Relaxed structures from a DFT study of these cases:
- Mg on Ga's site with added H near the interface of amorphous SiO2 on amorphous InGaZnO4 (model 2)
- Mg on Ga's site near the interface of amorphous SiO2 on amorphous InGaZnO4 (model 2)

They can include metastable forms and reference structures, such as a clean host or a free molecule. Learned potentials proposed many of the starting structures, and made any amorphous part.

A periodic cell (Ga19HIn20MgO150Si35Zn20, charge +2), relaxed in r2SCAN:
246
Lattice="11 0 0 0 11 0 0 0 26.7144" pbc="T T T"
In 8.336 5.77 0.04
In 10.947 9.076 0.09
Zn 8.984 1.194 0.231
O 6.941 1.464 0.189
O 3.517 9.101 0.165
O 7.206 3.955 0.537
Zn 10.694 3.551 0.573
O 6.675 6.903 0.741
Zn 5.821 0.133 0.884
O 6.756 9.477 0.911
O 9.686 10.599 1.04
Ga 2.508 10.556 1.106
Zn 2.638 7.605 1.218
O 9.713 7.899 1.368
Zn 2.305 2.578 1.649
O 3.918 6.272 1.683
O 4.19 0.114 1.793
O 9.541 2.461 1.818
O 1.425 9.208 1.823
O 0.994 4.126 1.977
O 9.039 5.37 2.068
O 1.576 0.889 2.177
Zn 10.683 6.574 2.31
In 8.433 9.287 2.292
Zn 10.527 0.757 2.451
In 7.86 3.468 2.562
In 5.682 6.687 2.574
O 3.424 3.324 2.975
O 1.443 6.852 2.951
In 2.781 5.263 3.14
Ga 4.521 10.272 3.432
O 6.601 2.065 3.461
O 7.414 7.67 3.467
O 6.73 5.098 3.632
Ga 1.596 8.606 3.629
O 8.876 10.875 3.607
In 0.019 3.601 3.713
O 3.506 8.762 3.72
Ga 8.467 6.038 3.796
O 6.315 10.2 3.756
Zn 4.754 2.363 3.866
Zn 1.853 0.832 4.234
O 0.097 1.661 4.307
O 9.126 4.093 4.367
O 4.391 6.235 4.417
O 10.027 6.757 4.44
O 3.798 0.633 4.483
Ga 7.315 0.667 4.46
O 0.877 10.021 4.618
O 1.493 4.629 5.082
Zn 6.828 8.678 5.112
Zn 10.026 0.127 5.184
Ga 5.728 5.173 5.294
O 4.565 3.604 5.547
Ga 3.675 7.686 5.455
O 1.757 7.781 5.55
O 8.541 1.357 5.822
O 4.99 8.975 5.98
Ga 2.73 3.623 6.091
In 0.225 6.325 6.093
O 8.233 9.548 6.13
O 6.114 0.839 6.199
O 6.612 6.694 6.17
O 2.281 1.827 6.335
In 8.992 3.309 6.324
O 7.006 4.178 6.411
Ga 1.032 9.458 6.445
In 4.221 10.982 6.46
Zn 5.837 2.66 6.791
O 10.911 10.931 6.939
O 3.94 6.668 7.048
O 9.503 5.308 7.143
Zn 7.717 0.277 7.299
O 2.618 9.888 7.269
Ga 0.769 1.465 7.408
Ga 7.674 5.764 7.393
O 10.823 8.289 7.446
O 10.687 2.948 7.526
Zn 5.523 7.738 7.519
Ga 9.008 8.826 7.598
O 3.029 4.07 7.855
O 1.058 6.015 8.139
Ga 2.942 5.937 8.382
O 8.123 7.425 8.406
O 4.335 0.671 8.529
O 7.651 2.31 8.487
Zn 10.872 4.538 8.648
Zn 3.207 2.34 8.701
O 6.215 2.607 8.775
O 8.322 10.137 8.798
O 1.579 1.386 9.085
O 7.223 5.172 9.119
O 5.375 8.773 9.068
Ga 0.635 7.822 9.204
In 3.476 9.704 9.165
O 2.518 7.779 9.506
Mg 5.509 4.414 9.772
Ga 8.697 6.175 9.822
O 4.038 5.707 9.874
O 0.437 9.566 10.05
O 9.928 1.514 10.101
Ga 8.588 2.741 10.078
Zn 9.767 10.572 10.064
O 10.326 7.027 10.198
O 9.521 4.378 10.264
In 7.018 8.883 10.321
In 5.282 1.215 10.387
O 4.133 2.993 10.431
Ga 0.639 2.026 10.502
O 1.161 3.803 10.799
O 3.511 10.689 11.027
Ga 3.741 7.078 11.132
H 7.026 4.935 11.176
O 7.909 7.085 11.234
O 7.363 2.146 11.309
O 6.096 10.583 11.325
Ga 2.918 3.989 11.472
O 8.696 9.715 11.545
O 6.216 4.779 11.691
In 1.573 10.129 11.696
Zn 10.71 4.709 11.931
O 5.351 7.875 11.888
O 0.904 1.106 12.048
In 9.724 7.961 12.233
O 2.757 8.305 12.218
O 3.075 5.689 12.292
In 7.551 0.309 12.588
O 10.889 6.349 12.822
In 4.409 9.672 12.765
Zn 7.048 3.363 12.914
In 6.753 6.52 12.911
O 2.856 3.275 13.189
Zn 1.57 7.071 13.201
O 0.36 9.104 13.262
O 6.095 1.908 13.576
O 10.459 3.511 13.616
O 8.183 4.786 13.582
O 2.502 10.526 13.747
In 1.097 2.127 13.802
O 9.025 0.717 13.852
O 8.285 7.632 13.855
O 5.734 10.504 14.144
In 3.464 4.954 14.281
O 5.315 6.16 14.424
Si 1.201 9.88 14.453
Si 9.294 4.126 14.612
Si 5.646 0.99 14.835
O 0.252 0.105 14.977
O 2.243 6.469 15.072
Si 9.606 0.014 15.158
O 4.17 1.401 15.361
O 8.381 3.034 15.406
Si 8.251 8.135 15.397
O 9.041 9.53 15.388
O 1.772 2.683 15.592
O 4.088 8.215 15.593
Si 5.352 7.203 15.713
O 1.51 8.9 15.684
O 9.946 5.028 15.803
O 6.659 8.119 15.757
Si 2.58 7.75 16.043
O 6.686 1.157 16.075
Si 3.219 2.413 16.171
O 4.016 3.938 16.15
O 9.292 0.834 16.5
Si 8.074 1.887 16.509
O 8.933 7.248 16.532
O 5.159 6.212 16.972
Si 9.454 5.848 17.126
Si 4.721 4.734 17.451
O 2.575 7.539 17.623
O 3.082 1.966 17.686
O 5.971 3.875 17.912
O 8.264 5.089 17.913
O 8.064 2.456 18.012
O 10.594 6.177 18.214
O 0.696 0.809 18.423
Si 7.462 3.846 18.555
O 3.642 4.826 18.617
Si 1.957 1.794 18.827
Si 2.596 7.938 19.2
O 1.353 3.219 19.281
O 9.814 9.797 19.282
O 3.009 9.475 19.463
Si 10.817 0.062 19.582
Si 10.877 6.583 19.768
O 1.15 7.567 19.789
O 2.843 1.101 19.993
O 3.668 7.04 19.988
Si 3.812 5.448 20.121
O 7.432 3.869 20.161
O 9.91 1.156 20.385
O 9.701 7.455 20.479
Si 2.534 10.61 20.533
O 0.146 5.194 20.575
Si 9.271 9.01 20.642
O 0.937 10.487 20.614
Si 1.262 4.02 20.687
O 5.287 5.223 20.654
O 2.684 4.736 21.021
O 7.68 9.056 21.008
Si 6.51 4.469 21.36
Si 9.37 0.615 21.825
O 0.99 2.893 21.814
O 7.749 0.556 21.93
O 9.804 10.004 21.871
O 3.155 10.486 21.992
O 7.329 5.535 22.223
Si 7.213 10.031 22.25
O 5.872 3.293 22.264
O 5.621 9.903 22.335
O 10.013 1.555 22.968
Si 4.368 10.642 23.021
Si 0.439 2.296 23.196
O 4.827 1.148 23.363
O 9.586 4.995 23.397
O 8.826 7.423 23.395
Si 8.236 5.906 23.501
Si 5.28 2.666 23.607
O 7.798 9.739 23.747
O 1.357 1.24 24.041
O 3.931 3.41 24.186
O 0.455 3.511 24.255
O 0.9 6.05 24.287
Si 8.847 8.688 24.403
O 3.873 9.97 24.401
Si 10.747 4.927 24.489
O 6.423 2.819 24.765
O 3.168 7.401 24.831
O 7.495 5.642 24.887
O 10.266 9.233 24.878
Si 2.01 6.416 25.404
Si 3.974 8.702 25.38
O 5.553 8.338 25.458
Si 1.167 1.294 25.657
Si 3.43 3.567 25.709
O 8.146 8.166 25.814
O 2.714 4.998 25.924
O 10.192 4.951 26.042
O 10.748 1.856 26.21
O 2.344 2.397 26.259
O 1.489 10.841 26.286
Si 6.32 2.915 26.377
Si 6.712 8.248 26.545
O 1.254 7.178 26.619
O 4.718 3.207 26.681

A periodic cell (Ga19HIn20MgO150Si35Zn20, charge +1, net moment 1 μB), relaxed in r2SCAN:
246
Lattice="11 0 0 0 11 0 0 0 26.7144" pbc="T T T"
In 8.35 5.777 0.062
In 10.941 9.063 0.087
Zn 8.98 1.177 0.23
O 6.934 1.456 0.166
O 3.505 9.087 0.161
O 7.203 3.954 0.528
Zn 10.684 3.535 0.584
O 6.677 6.905 0.737
Zn 5.825 0.143 0.909
O 6.754 9.481 0.903
O 9.685 10.58 1.034
Ga 2.499 10.548 1.109
Zn 2.626 7.592 1.223
O 9.693 7.865 1.336
Zn 2.296 2.566 1.666
O 3.917 6.263 1.668
O 4.183 0.102 1.788
O 9.512 2.436 1.789
O 1.406 9.2 1.813
O 0.985 4.103 1.977
O 9.035 5.35 2.07
O 1.57 0.876 2.174
Zn 10.667 6.576 2.336
In 8.429 9.267 2.292
Zn 10.514 0.753 2.457
In 7.852 3.453 2.562
In 5.677 6.678 2.572
O 3.455 3.33 2.941
O 1.446 6.849 2.932
In 2.786 5.258 3.139
O 6.591 2.039 3.439
Ga 4.514 10.267 3.433
O 7.414 7.656 3.465
O 6.719 5.085 3.631
Ga 1.583 8.603 3.628
O 8.871 10.858 3.6
In 0.024 3.615 3.741
O 3.494 8.759 3.702
O 6.31 10.187 3.745
Ga 8.456 6.015 3.805
Zn 4.749 2.36 3.878
Zn 1.84 0.833 4.253
O 0.077 1.656 4.284
O 9.108 4.079 4.361
O 4.393 6.234 4.404
O 10.028 6.745 4.415
O 3.791 0.63 4.481
Ga 7.307 0.654 4.458
O 0.861 10.021 4.615
O 1.5 4.635 5.075
Zn 6.825 8.662 5.116
Zn 10.021 0.115 5.184
Ga 5.721 5.171 5.303
Ga 3.668 7.686 5.439
O 1.748 7.784 5.529
O 4.554 3.6 5.552
O 8.54 1.34 5.811
O 4.986 8.968 5.964
Ga 2.721 3.617 6.097
In 0.226 6.328 6.089
O 8.233 9.527 6.133
O 6.115 0.834 6.194
O 6.612 6.684 6.181
O 2.245 1.825 6.31
In 8.977 3.294 6.324
O 6.999 4.169 6.414
Ga 1.021 9.454 6.447
In 4.223 10.972 6.459
Zn 5.82 2.655 6.808
O 10.905 10.927 6.946
O 3.929 6.664 7.017
O 9.514 5.305 7.116
Zn 7.716 0.262 7.297
O 2.612 9.876 7.261
Ga 0.762 1.461 7.418
Ga 7.684 5.753 7.403
O 10.822 8.277 7.449
O 10.656 2.926 7.548
Zn 5.504 7.727 7.526
Ga 8.999 8.798 7.606
O 2.988 4.063 7.865
O 1.078 6.025 8.158
Ga 2.98 5.924 8.383
O 8.117 7.401 8.428
O 4.307 0.684 8.518
O 7.664 2.284 8.483
Zn 10.877 4.546 8.613
Zn 3.203 2.356 8.728
O 6.227 2.593 8.777
O 8.333 10.123 8.799
O 5.39 8.82 9.042
O 1.567 1.395 9.1
O 7.306 5.1 9.125
Ga 0.647 7.798 9.209
In 3.468 9.701 9.158
O 2.536 7.761 9.528
O 4.209 5.792 9.778
Mg 5.631 4.427 9.866
Ga 8.699 6.143 9.862
Zn 9.793 10.557 10.041
Ga 8.596 2.792 10.054
O 0.468 9.556 10.062
O 9.896 1.507 10.163
O 10.324 7.04 10.215
O 9.588 4.383 10.262
In 7.023 8.887 10.323
In 5.283 1.197 10.361
Ga 0.615 2.003 10.526
O 4.148 3 10.458
O 1.168 3.765 10.858
O 3.534 10.671 11.037
Ga 3.781 7.085 11.081
O 7.926 7.093 11.247
O 7.361 2.238 11.3
O 6.137 10.606 11.342
Ga 2.898 3.872 11.537
O 8.73 9.729 11.552
In 1.601 10.116 11.714
Zn 10.725 4.708 11.937
O 5.931 4.797 11.891
O 5.388 7.89 11.867
O 0.925 1.092 12.078
H 4.99 4.975 12.097
O 3.301 5.588 12.237
In 9.738 7.963 12.222
O 2.788 8.256 12.233
In 7.63 0.387 12.526
O 10.915 6.345 12.832
In 4.455 9.664 12.756
Zn 6.976 3.397 12.889
In 6.796 6.513 12.902
Zn 1.539 7.159 13.241
O 2.804 3.286 13.287
O 0.399 9.069 13.316
O 6.162 1.853 13.584
O 10.431 3.513 13.633
O 8.153 4.787 13.571
In 1.046 2.123 13.843
O 2.528 10.507 13.764
O 9.065 0.738 13.857
O 8.315 7.628 13.88
O 5.7 10.464 14.206
In 3.46 5.004 14.302
O 5.325 6.205 14.441
Si 1.232 9.887 14.486
Si 9.256 4.129 14.607
Si 5.662 0.96 14.843
O 0.266 0.106 14.994
O 2.241 6.517 15.081
Si 9.619 0.027 15.166
O 4.196 1.44 15.354
O 8.344 3.047 15.414
Si 8.27 8.147 15.413
O 9.044 9.551 15.408
O 1.74 2.617 15.653
Si 5.373 7.219 15.741
O 4.109 8.233 15.66
O 1.538 8.943 15.75
O 9.91 5.035 15.798
O 6.686 8.124 15.803
O 6.692 1.134 16.098
Si 2.597 7.775 16.078
Si 3.218 2.411 16.174
O 3.982 3.959 16.164
O 9.308 0.862 16.503
Si 8.067 1.89 16.513
O 8.969 7.278 16.558
O 5.173 6.211 16.992
Si 9.443 5.853 17.128
Si 4.711 4.739 17.459
O 3.123 1.966 17.7
O 2.573 7.514 17.652
O 5.952 3.865 17.921
O 8.235 5.11 17.909
O 8.063 2.468 18.015
O 10.591 6.142 18.223
O 0.72 0.8 18.421
Si 7.449 3.854 18.551
O 3.638 4.839 18.633
Si 1.981 1.788 18.821
Si 2.588 7.928 19.222
O 1.367 3.21 19.278
O 9.832 9.786 19.271
O 3.003 9.466 19.474
Si 10.829 0.057 19.574
Si 10.871 6.564 19.771
O 1.137 7.56 19.801
O 2.856 1.095 19.997
O 3.651 7.039 20.029
Si 3.809 5.446 20.14
O 7.431 3.88 20.159
O 9.911 1.148 20.366
O 9.691 7.441 20.469
Si 2.537 10.608 20.541
O 0.152 5.18 20.582
Si 9.273 9.002 20.628
O 0.94 10.492 20.621
Si 1.267 4.003 20.689
O 5.288 5.229 20.665
O 2.687 4.718 21.035
O 7.68 9.054 20.986
Si 6.51 4.466 21.366
Si 9.369 0.608 21.807
O 0.99 2.868 21.803
O 7.747 0.552 21.903
O 9.803 9.998 21.855
O 3.157 10.482 21.998
O 7.324 5.525 22.238
Si 7.213 10.027 22.232
O 5.866 3.28 22.251
O 5.621 9.896 22.32
O 10.008 1.546 22.952
Si 4.375 10.633 23.024
Si 0.437 2.282 23.191
O 4.841 1.137 23.362
O 9.588 4.996 23.394
O 8.818 7.425 23.384
Si 8.239 5.906 23.511
Si 5.281 2.66 23.604
O 7.803 9.744 23.726
O 1.352 1.226 24.034
O 3.926 3.397 24.174
O 0.454 3.504 24.236
O 0.902 6.04 24.276
Si 8.845 8.691 24.395
O 3.88 9.961 24.398
Si 10.748 4.918 24.488
O 6.427 2.829 24.752
O 3.169 7.394 24.813
O 7.511 5.649 24.902
O 10.268 9.227 24.865
Si 2.012 6.41 25.393
Si 3.971 8.691 25.382
O 5.549 8.329 25.454
Si 1.166 1.284 25.654
Si 3.426 3.556 25.702
O 8.136 8.182 25.799
O 2.716 4.991 25.906
O 10.196 4.936 26.037
O 10.744 1.846 26.192
O 2.341 2.39 26.245
O 1.492 10.832 26.277
Si 6.323 2.914 26.368
Si 6.708 8.251 26.544
O 1.254 7.175 26.602
O 4.719 3.2 26.664

A periodic cell (Ga19HIn20MgO150Si35Zn20), relaxed in r2SCAN:
246
Lattice="11 0 0 0 11 0 0 0 26.7144" pbc="T T T"
In 8.364 5.766 0.089
O 3.496 9.048 0.138
In 10.972 9.014 0.068
Zn 8.992 1.134 0.219
O 6.956 1.426 0.153
O 7.222 3.929 0.526
Zn 10.686 3.492 0.618
O 6.686 6.907 0.742
O 6.779 9.48 0.907
Zn 5.884 0.171 1.05
O 9.715 10.527 0.99
Ga 2.518 10.504 1.089
Zn 2.643 7.555 1.244
O 9.713 7.79 1.299
Zn 2.311 2.556 1.704
O 3.937 6.24 1.71
O 4.184 0.041 1.807
O 9.503 2.379 1.787
O 1.421 9.162 1.818
O 0.971 4.068 2.017
O 1.567 0.844 2.119
O 9.04 5.311 2.095
Zn 10.685 6.511 2.331
In 8.471 9.217 2.262
Zn 10.506 0.717 2.45
In 7.866 3.42 2.579
In 5.703 6.657 2.594
O 3.494 3.317 2.947
O 1.457 6.809 2.941
In 2.829 5.24 3.219
O 6.558 1.987 3.333
O 7.445 7.629 3.462
Ga 4.511 10.258 3.479
O 6.726 5.055 3.637
Ga 1.568 8.559 3.647
O 8.909 10.802 3.554
O 3.471 8.761 3.736
O 6.321 10.19 3.7
In 0.052 3.608 3.815
Ga 8.465 5.959 3.847
Zn 4.774 2.389 4.01
Zn 1.873 0.75 4.143
O 0.183 1.639 4.287
Ga 7.309 0.665 4.431
O 9.125 4.041 4.403
O 4.413 6.271 4.444
O 10.038 6.718 4.418
O 3.772 0.625 4.492
O 0.848 9.993 4.613
O 1.528 4.629 5.096
Zn 6.848 8.698 5.061
Zn 10.073 0.116 5.167
Ga 5.73 5.131 5.324
Ga 3.674 7.738 5.463
O 4.532 3.672 5.561
O 1.729 7.77 5.551
O 8.604 1.316 5.652
O 5.026 9.021 5.942
O 6.135 0.94 6.11
In 0.171 6.339 6.13
O 8.216 9.544 6.13
Ga 2.77 3.667 6.177
O 6.644 6.65 6.157
In 9.029 3.203 6.419
O 7.02 4.155 6.391
In 4.233 0.107 6.523
O 2.519 1.846 6.521
Ga 1.031 9.475 6.473
O 0.003 0.009 6.944
O 9.494 5.26 7.136
O 3.914 6.819 7.091
Zn 6.118 2.623 7.187
Zn 7.772 0.352 7.287
O 2.637 9.858 7.275
O 10.908 3.011 7.417
Ga 7.64 5.655 7.437
Zn 5.641 7.796 7.412
O 10.762 8.332 7.428
Ga 0.933 1.487 7.465
Ga 8.925 8.76 7.596
O 2.766 4.298 7.909
O 8.024 2.232 8.126
O 0.952 6.148 8.188
Ga 2.87 6.098 8.376
O 8.098 7.317 8.388
O 4.804 0.063 8.528
Zn 10.885 4.538 8.636
O 5.207 2.783 8.811
O 8.273 10.07 8.794
Zn 3.226 2.73 8.909
In 3.578 9.495 9.13
O 1.677 1.531 9.177
O 7.164 5.045 9.191
Ga 0.524 7.831 9.231
O 5.378 8.291 9.208
H 4.958 6.622 9.47
O 2.472 7.671 9.597
Ga 8.477 2.791 9.806
O 4.341 5.915 9.806
Ga 8.6 6.129 9.885
O 0.445 9.606 9.979
Zn 9.748 10.574 9.992
O 9.815 1.521 10.247
Mg 5.525 4.259 10.205
O 9.508 4.39 10.177
In 5.103 1.186 10.275
O 10.203 7.114 10.262
In 6.978 8.947 10.357
Ga 0.549 2.022 10.546
O 3.895 2.952 10.824
O 0.989 3.804 10.895
O 3.48 10.579 10.97
O 7.184 2.366 11.091
Ga 3.639 7.118 11.248
O 7.804 7.109 11.25
O 6.077 10.657 11.33
O 8.674 9.764 11.517
Ga 2.645 3.876 11.725
In 1.532 10.148 11.676
Zn 10.527 4.704 11.961
O 5.228 7.895 11.982
O 0.951 1.149 12.097
O 2.856 5.695 12.174
O 5.541 4.785 12.303
In 9.625 7.989 12.283
O 2.623 8.309 12.3
In 7.646 0.531 12.362
Zn 6.818 3.446 12.844
In 4.344 9.697 12.798
O 10.744 6.341 12.884
In 6.685 6.464 12.888
Zn 1.476 6.953 13.232
O 0.239 9.18 13.218
O 6.241 1.783 13.535
O 2.673 3.418 13.48
O 8.15 4.774 13.491
O 10.37 3.465 13.642
O 9.029 0.719 13.796
O 2.44 10.53 13.758
In 0.994 2.112 13.926
O 8.147 7.677 13.9
In 3.826 5.065 14.059
O 5.546 10.452 14.262
Si 1.133 9.862 14.42
Si 9.192 4.117 14.58
O 5.41 6.36 14.578
Si 5.63 0.965 14.808
O 0.216 0.089 15.007
O 2.4 6.465 14.981
Si 9.566 0.038 15.125
O 4.197 1.585 15.256
O 8.231 3.08 15.395
Si 8.196 8.187 15.437
O 9.017 9.562 15.412
O 1.43 8.817 15.606
O 4.064 8.332 15.737
O 1.668 2.502 15.764
O 9.86 5.009 15.778
Si 5.353 7.359 15.87
Si 2.563 7.732 15.995
O 6.664 8.263 15.984
O 6.635 1.125 16.087
Si 3.206 2.496 16.136
O 3.945 4.053 16.117
O 9.259 0.905 16.445
Si 7.999 1.905 16.484
O 8.941 7.267 16.517
Si 9.419 5.851 17.096
O 5.115 6.308 17.087
Si 4.667 4.793 17.427
O 2.457 7.485 17.582
O 3.209 2.042 17.68
O 5.933 3.923 17.849
O 8.234 5.121 17.923
O 8.005 2.475 17.994
O 10.583 6.149 18.179
O 0.775 0.811 18.389
Si 7.406 3.872 18.518
O 3.631 4.812 18.643
Si 2.047 1.804 18.772
Si 2.558 7.913 19.141
O 9.884 9.799 19.238
O 1.401 3.197 19.278
O 2.971 9.456 19.387
Si 10.875 0.079 19.54
Si 10.863 6.549 19.73
O 1.138 7.53 19.793
O 2.92 1.08 19.937
O 3.658 7.055 19.941
O 7.359 3.881 20.13
Si 3.794 5.466 20.124
O 9.94 1.157 20.335
O 9.693 7.444 20.429
O 0.119 5.154 20.538
Si 2.573 10.6 20.478
Si 9.305 9.011 20.584
O 0.976 10.527 20.607
Si 1.266 4.008 20.671
O 5.251 5.26 20.721
O 7.713 9.071 20.949
O 2.654 4.776 21.029
Si 6.475 4.453 21.365
Si 9.404 0.608 21.774
O 1.014 2.882 21.806
O 9.836 9.999 21.819
O 7.781 0.555 21.882
O 3.217 10.45 21.926
O 5.841 3.251 22.241
Si 7.257 10.027 22.211
O 7.324 5.469 22.258
O 5.668 9.878 22.317
O 10.04 1.535 22.93
Si 4.397 10.597 22.995
Si 0.464 2.273 23.186
O 4.848 1.099 23.366
O 9.596 4.976 23.418
O 8.795 7.397 23.37
Si 8.238 5.874 23.524
Si 5.283 2.626 23.604
O 7.86 9.745 23.7
O 1.373 1.214 24.031
O 3.929 3.357 24.182
O 0.461 3.478 24.249
O 0.913 6.005 24.296
O 3.868 9.9 24.346
Si 8.861 8.662 24.382
Si 10.755 4.889 24.514
O 6.436 2.806 24.745
O 3.193 7.343 24.81
O 10.304 9.149 24.842
O 7.525 5.634 24.925
Si 2.035 6.369 25.402
Si 3.978 8.659 25.364
O 5.56 8.324 25.452
Si 1.182 1.258 25.655
Si 3.442 3.515 25.715
O 8.14 8.189 25.789
O 2.737 4.954 25.921
O 10.206 4.902 26.063
O 10.759 1.816 26.195
O 2.354 2.357 26.258
O 1.51 10.795 26.254
Si 6.346 2.887 26.367
Si 6.718 8.254 26.546
O 1.283 7.136 26.611
O 4.741 3.165 26.666

A periodic cell (Ga19HIn20MgO150Si35Zn20), relaxed in r2SCAN:
246
Lattice="11 0 0 0 11 0 0 0 26.7144" pbc="T T T"
In 8.397 5.8 0.112
In 10.972 9.027 0.075
Zn 9.015 1.147 0.241
O 6.984 1.454 0.15
O 3.499 9.039 0.167
O 7.237 3.958 0.538
Zn 10.709 3.508 0.615
O 6.699 6.921 0.756
O 6.784 9.498 0.911
Zn 5.906 0.204 1.039
O 9.726 10.532 1.005
Ga 2.523 10.512 1.112
Zn 2.632 7.553 1.253
O 9.7 7.789 1.287
Zn 2.337 2.539 1.724
O 3.936 6.236 1.69
O 4.209 0.046 1.79
O 9.529 2.398 1.797
O 1.416 9.17 1.825
O 1.008 4.066 2.005
O 9.069 5.313 2.103
O 1.601 0.841 2.158
In 8.461 9.212 2.281
Zn 10.681 6.557 2.367
Zn 10.543 0.708 2.46
In 7.869 3.417 2.582
In 5.697 6.65 2.594
O 3.529 3.32 2.944
O 1.466 6.83 2.946
In 2.817 5.232 3.187
O 6.574 1.953 3.307
O 7.445 7.617 3.473
Ga 4.534 10.248 3.451
O 6.724 5.046 3.626
O 8.915 10.793 3.555
Ga 1.596 8.585 3.656
O 3.501 8.752 3.736
O 6.332 10.147 3.734
In 0.029 3.605 3.773
Ga 8.466 5.958 3.845
Zn 4.797 2.371 3.999
Zn 1.894 0.823 4.265
O 0.148 1.64 4.254
Ga 7.324 0.638 4.423
O 9.118 4.053 4.398
O 4.413 6.252 4.42
O 10.037 6.736 4.417
O 3.824 0.609 4.479
O 0.869 10.015 4.623
O 1.513 4.634 5.047
Zn 6.838 8.652 5.122
Zn 10.074 0.114 5.166
Ga 5.714 5.128 5.315
Ga 3.688 7.703 5.472
O 8.607 1.325 5.639
O 4.54 3.639 5.567
O 1.751 7.784 5.552
O 5.02 8.969 6.014
O 6.154 0.93 6.1
Ga 2.745 3.634 6.115
In 0.214 6.335 6.101
O 6.62 6.677 6.149
O 8.228 9.564 6.128
O 2.378 1.812 6.304
In 9.016 3.208 6.407
O 7.026 4.175 6.363
In 4.287 0.037 6.49
Ga 1.04 9.492 6.471
O 10.977 0.004 6.957
O 3.914 6.686 7.049
Zn 6.092 2.632 7.122
O 9.521 5.282 7.092
Zn 7.785 0.365 7.28
O 2.635 9.916 7.26
Ga 0.92 1.492 7.437
O 10.859 2.99 7.441
Ga 7.691 5.71 7.357
O 10.786 8.348 7.432
Zn 5.554 7.679 7.531
Ga 8.956 8.801 7.592
O 2.679 4.218 7.841
O 8.001 2.233 8.118
O 0.965 6.135 8.165
Ga 2.877 6.033 8.396
O 8.113 7.364 8.374
O 4.781 0.15 8.519
Zn 10.91 4.543 8.594
O 5.207 2.843 8.765
O 8.284 10.093 8.807
Zn 3.24 2.778 8.95
O 1.731 1.526 9.126
O 7.225 5.088 9.081
In 3.562 9.572 9.127
Ga 0.562 7.842 9.199
O 5.319 8.357 9.264
O 2.456 7.772 9.491
Ga 8.549 2.743 9.778
Mg 5.524 4.467 9.838
Ga 8.629 6.132 9.835
O 3.997 5.707 9.861
Zn 9.746 10.597 10.012
O 0.397 9.584 10.064
O 9.915 1.528 10.176
O 9.522 4.375 10.165
O 10.242 7.081 10.219
In 5.18 1.25 10.254
In 6.996 8.924 10.314
Ga 0.641 2.018 10.521
O 3.924 2.887 10.88
O 1.068 3.812 10.893
O 3.48 10.627 10.979
O 7.292 2.248 11.085
Ga 3.771 7.085 11.109
O 7.856 7.092 11.233
O 6.065 10.639 11.301
O 8.68 9.745 11.543
Ga 2.726 3.931 11.721
In 1.566 10.139 11.681
Zn 10.58 4.704 11.895
O 5.867 4.838 11.854
O 5.318 7.888 11.998
O 0.926 1.127 12.096
H 4.927 4.919 12.098
In 9.675 7.962 12.202
O 2.714 8.267 12.177
O 3.222 5.649 12.342
In 7.595 0.453 12.403
Zn 6.95 3.402 12.699
In 4.403 9.708 12.718
O 10.834 6.328 12.818
In 6.732 6.525 12.909
Zn 1.482 7.139 13.171
O 0.344 9.054 13.303
O 6.191 1.875 13.517
O 2.551 3.441 13.487
O 8.078 4.79 13.512
O 10.325 3.507 13.628
O 2.475 10.494 13.746
O 8.972 0.759 13.814
In 0.919 2.13 13.9
O 8.259 7.625 13.893
O 5.605 10.505 14.193
In 3.395 5.104 14.387
O 5.29 6.204 14.499
Si 1.168 9.892 14.457
Si 9.161 4.156 14.581
Si 5.63 1.012 14.778
O 0.179 0.112 14.93
Si 9.534 0.05 15.116
O 2.136 6.595 15.1
O 4.177 1.558 15.271
O 8.25 3.106 15.423
Si 8.208 8.167 15.415
O 8.962 9.581 15.397
O 4.051 8.259 15.676
O 1.636 2.459 15.757
O 9.825 5.081 15.758
Si 5.314 7.245 15.772
O 6.631 8.144 15.832
O 1.48 9.02 15.776
O 6.633 1.16 16.064
Si 2.527 7.839 16.088
Si 3.159 2.41 16.17
O 3.856 4.001 16.209
O 9.255 0.907 16.45
Si 8.001 1.919 16.488
O 8.919 7.318 16.575
O 5.084 6.246 17.032
Si 9.395 5.88 17.109
Si 4.642 4.759 17.479
O 3.167 1.95 17.704
O 2.517 7.552 17.662
O 5.909 3.894 17.888
O 8.203 5.125 17.907
O 8.001 2.476 18.003
O 10.562 6.15 18.195
O 0.743 0.79 18.434
Si 7.4 3.871 18.532
O 3.617 4.832 18.695
Si 2.011 1.78 18.817
Si 2.557 7.933 19.236
O 1.392 3.199 19.281
O 9.862 9.779 19.273
O 2.976 9.467 19.498
Si 10.844 0.06 19.586
Si 10.843 6.547 19.751
O 1.113 7.537 19.819
O 2.88 1.095 20.004
O 3.631 7.05 20.039
O 7.37 3.903 20.14
Si 3.78 5.459 20.19
O 9.905 1.142 20.365
O 0.112 5.149 20.545
O 9.665 7.428 20.451
Si 9.273 8.995 20.618
Si 2.543 10.62 20.565
Si 1.246 3.992 20.688
O 0.945 10.523 20.661
O 5.246 5.249 20.755
O 7.679 9.058 20.971
O 2.638 4.744 21.071
Si 6.487 4.456 21.389
Si 9.371 0.598 21.808
O 0.971 2.854 21.8
O 9.802 9.986 21.848
O 7.749 0.546 21.899
O 3.175 10.497 22.016
O 5.866 3.239 22.248
Si 7.22 10.02 22.231
O 7.327 5.479 22.278
O 5.63 9.877 22.327
O 10.015 1.522 22.959
Si 4.392 10.616 23.049
Si 0.443 2.262 23.201
O 4.88 1.107 23.408
O 9.607 4.995 23.413
O 8.798 7.415 23.376
Si 8.249 5.889 23.54
Si 5.308 2.64 23.624
O 7.826 9.744 23.717
O 1.367 1.211 24.036
O 3.95 3.374 24.185
O 0.459 3.483 24.241
O 0.928 6.009 24.287
Si 8.854 8.678 24.393
O 3.878 9.924 24.403
Si 10.765 4.899 24.512
O 6.465 2.842 24.752
O 3.199 7.356 24.813
O 10.294 9.18 24.846
O 7.551 5.649 24.946
Si 2.042 6.378 25.403
Si 3.982 8.661 25.395
O 5.564 8.322 25.466
Si 1.198 1.262 25.665
Si 3.457 3.526 25.719
O 8.142 8.199 25.798
O 2.743 4.961 25.918
O 10.221 4.913 26.059
O 10.777 1.827 26.202
O 2.376 2.36 26.25
O 1.523 10.802 26.268
Si 6.369 2.916 26.375
O 1.281 7.148 26.603
Si 6.722 8.266 26.56
O 4.759 3.18 26.666
